Relaxed structures from a DFT study of these cases:
- pseudomorphic Fe on Mo(110)
- Fe (Im-3m)

They can include metastable forms and reference structures, such as a clean host or a free molecule. Learned potentials proposed many of the starting structures, and made any amorphous part.

Whole layers (FeMo8, net moment 2.8 μB), relaxed in r2SCAN+rVV10 with the first 2 atoms held:
9
Lattice="2.7222 0 0 1.8148 2.5665 0 0 0 37.6" pbc="T T F"
Mo 0 0 2
Mo 0.907 1.283 4.223
Mo 0 0 6.449
Mo 0.907 1.283 8.673
Mo 4.536 2.566 10.901
Mo 3.629 1.283 13.124
Mo 4.536 2.566 15.347
Mo 3.629 1.282 17.563
Fe 1.814 2.566 19.544

Whole layers (FeMo8, net moment 2.3 μB), relaxed in PBEsol with the first 2 atoms held:
9
Lattice="2.7103 0 0 1.8069 2.5553 0 0 0 37.4361" pbc="T T F"
Mo 0 0 1.991
Mo 0.903 1.278 4.204
Mo 0 0 6.419
Mo 0.904 1.278 8.632
Mo 0.001 0.001 10.849
Mo 0.904 1.279 13.06
Mo 0.001 0.002 15.272
Mo 0.906 1.281 17.493
Fe 0.003 0.003 19.386

Whole layers (FeMo8, net moment 2.4 μB), relaxed in rev-vdW-DF2 with the first 2 atoms held:
9
Lattice="2.7268 0 0 1.8179 2.5708 0 0 0 37.6635" pbc="T T F"
Mo 0 0 2.003
Mo 0.909 1.285 4.23
Mo 0 0 6.459
Mo 0.909 1.285 8.686
Mo 0 0 10.917
Mo 0.909 1.285 13.143
Mo 0 0 15.369
Mo 0.909 1.285 17.601
Fe 0 0 19.524

Whole layers (FeMo8, net moment 2.5 μB), relaxed in RPBE with the first 2 atoms held:
9
Lattice="2.7495 0 0 1.833 2.5923 0 0 0 37.9779" pbc="T T F"
Mo 0 0 2.02
Mo 0.917 1.296 4.265
Mo 0 0 6.513
Mo 0.917 1.296 8.758
Mo 0 0 11.007
Mo 0.917 1.296 13.251
Mo 0 0 15.495
Mo 0.917 1.296 17.74
Fe 0.001 0 19.713

Whole layers (Fe2Mo8, net moment 5.4 μB), relaxed in r2SCAN+rVV10 with the first 2 atoms held:
10
Lattice="2.7222 0 0 1.8148 2.5665 0 0 0 37.6" pbc="T T F"
Mo 0 0 2
Mo 0.907 1.283 4.223
Mo 0.001 0.001 6.448
Mo 0.908 1.285 8.674
Mo 0.001 0.002 10.899
Mo 0.909 1.286 13.125
Mo 0.002 0.003 15.346
Mo 0.909 1.286 17.553
Fe 0.002 0.002 19.598
Fe 0.909 1.285 21.361

Whole layers (Fe2Mo8, net moment 4.9 μB), relaxed in PBEsol with the first 2 atoms held:
10
Lattice="2.7103 0 0 1.8069 2.5553 0 0 0 37.4361" pbc="T T F"
Mo 0 0 1.991
Mo 0.903 1.278 4.204
Mo 0.001 0 6.419
Mo 0.904 1.278 8.633
Mo 0.002 0.001 10.85
Mo 0.905 1.278 13.063
Mo 0.002 0 15.277
Mo 0.905 1.278 17.485
Fe 0.001 0 19.464
Fe 0.904 1.278 21.163

Whole layers (Fe2Mo8, net moment 4.9 μB), relaxed in rev-vdW-DF2 with the first 2 atoms held:
10
Lattice="2.7268 0 0 1.8179 2.5708 0 0 0 37.6635" pbc="T T F"
Mo 0 0 2.003
Mo 0.909 1.285 4.23
Mo 0 0 6.458
Mo 3.635 1.286 8.685
Mo 2.726 0 10.915
Mo 3.635 1.286 13.143
Mo 2.726 0 15.37
Mo 3.635 1.286 17.59
Fe 2.726 0 19.593
Fe 3.634 1.287 21.319

Whole layers (Fe2Mo8, net moment 5.1 μB), relaxed in RPBE with the first 2 atoms held:
10
Lattice="2.7495 0 0 1.833 2.5923 0 0 0 37.9779" pbc="T T F"
Mo 0 0 2.02
Mo 0.917 1.296 4.265
Mo 2.749 0 6.512
Mo 3.665 1.297 8.757
Mo 2.749 0.001 11.005
Mo 3.665 1.297 13.251
Mo 2.749 0.001 15.495
Mo 3.664 1.295 17.729
Fe 4.581 2.591 19.781
Fe 3.664 1.295 21.568

Whole layers (Fe3Mo8, net moment 8.3 μB), relaxed in r2SCAN+rVV10 with the first 2 atoms held:
11
Lattice="2.7222 0 0 1.8148 2.5665 0 0 0 37.6" pbc="T T F"
Mo 0 0 2
Mo 0.907 1.283 4.223
Mo 0 0.001 6.449
Mo 3.63 1.285 8.674
Mo 2.723 0.003 10.901
Mo 3.631 1.287 13.124
Mo 2.724 0.004 15.348
Mo 3.632 1.288 17.555
Fe 2.724 0.005 19.594
Fe 3.631 1.288 21.457
Fe 2.724 0.006 23.233

Whole layers (Fe3Mo8, net moment 7.4 μB), relaxed in PBEsol with the first 2 atoms held:
11
Lattice="2.7103 0 0 1.8069 2.5553 0 0 0 37.4361" pbc="T T F"
Mo 0 0 1.991
Mo 0.903 1.278 4.204
Mo 1.807 2.555 6.418
Mo 0.903 1.277 8.632
Mo 1.806 2.555 10.851
Mo 0.903 1.277 13.062
Mo 1.806 2.554 15.279
Mo 0.903 1.276 17.485
Fe 1.806 2.554 19.45
Fe 0.903 1.276 21.261
Fe 1.807 2.553 22.99

Whole layers (Fe3Mo8, net moment 7.6 μB), relaxed in rev-vdW-DF2 with the first 2 atoms held:
11
Lattice="2.7268 0 0 1.8179 2.5708 0 0 0 37.6635" pbc="T T F"
Mo 0 0 2.003
Mo 0.909 1.285 4.23
Mo 1.817 2.57 6.457
Mo 3.634 1.283 8.684
Mo 4.542 2.568 10.915
Mo 3.632 1.281 13.141
Mo 4.54 2.565 15.37
Mo 3.63 1.279 17.588
Fe 4.538 2.564 19.574
Fe 3.629 1.278 21.409
Fe 4.537 2.564 23.165

Whole layers (Fe3Mo8, net moment 7.8 μB), relaxed in RPBE with the first 2 atoms held:
11
Lattice="2.7495 0 0 1.833 2.5923 0 0 0 37.9779" pbc="T T F"
Mo 0 0 2.02
Mo 0.917 1.296 4.265
Mo 0 0 6.512
Mo 0.916 1.296 8.758
Mo 1.832 2.591 11.007
Mo 3.665 1.295 13.251
Mo 4.581 2.591 15.498
Mo 3.664 1.294 17.732
Fe 4.581 2.59 19.768
Fe 3.664 1.294 21.669
Fe 4.58 2.59 23.479

Whole layers (FeMo8, net moment 2.6 μB), relaxed in r2SCAN+rVV10 with the first 2 atoms held:
9
Lattice="2.7222 0 0 1.8148 2.5665 0 0 0 37.6" pbc="T T F"
Mo 0 0 2
Mo 0.907 1.283 4.223
Mo 1.813 2.564 6.449
Mo 0.903 1.277 8.675
Mo 1.809 2.558 10.903
Mo 0.9 1.272 13.126
Mo 1.806 2.554 15.331
Fe 3.619 1.27 17.409
Mo 4.525 2.553 19.401

Whole layers (FeMo8, net moment 2.1 μB), relaxed in PBEsol with the first 2 atoms held:
9
Lattice="2.7103 0 0 1.8069 2.5553 0 0 0 37.4361" pbc="T T F"
Mo 0 0 1.991
Mo 0.903 1.278 4.204
Mo 0 0 6.419
Mo 0.904 1.278 8.633
Mo 0.001 0.001 10.851
Mo 3.615 1.28 13.063
Mo 2.711 0.002 15.265
Fe 3.613 1.282 17.287
Mo 2.711 0.003 19.209

Whole layers (FeMo8, net moment 2.1 μB), relaxed in rev-vdW-DF2 with the first 2 atoms held:
9
Lattice="2.7268 0 0 1.8179 2.5708 0 0 0 37.6635" pbc="T T F"
Mo 0 0 2.003
Mo 0.909 1.285 4.23
Mo 2.726 0 6.457
Mo 3.635 1.286 8.684
Mo 2.726 0.001 10.913
Mo 3.634 1.286 13.138
Mo 2.725 0 15.352
Fe 3.634 1.285 17.393
Mo 2.726 0 19.339

Whole layers (FeMo8, net moment 2.3 μB), relaxed in RPBE with the first 2 atoms held:
9
Lattice="2.7495 0 0 1.833 2.5923 0 0 0 37.9779" pbc="T T F"
Mo 0 0 2.02
Mo 0.917 1.296 4.265
Mo 2.749 0 6.513
Mo 3.665 1.296 8.759
Mo 2.748 0 11.008
Mo 3.664 1.296 13.253
Mo 2.748 0 15.482
Fe 3.664 1.296 17.576
Mo 4.581 2.591 19.57
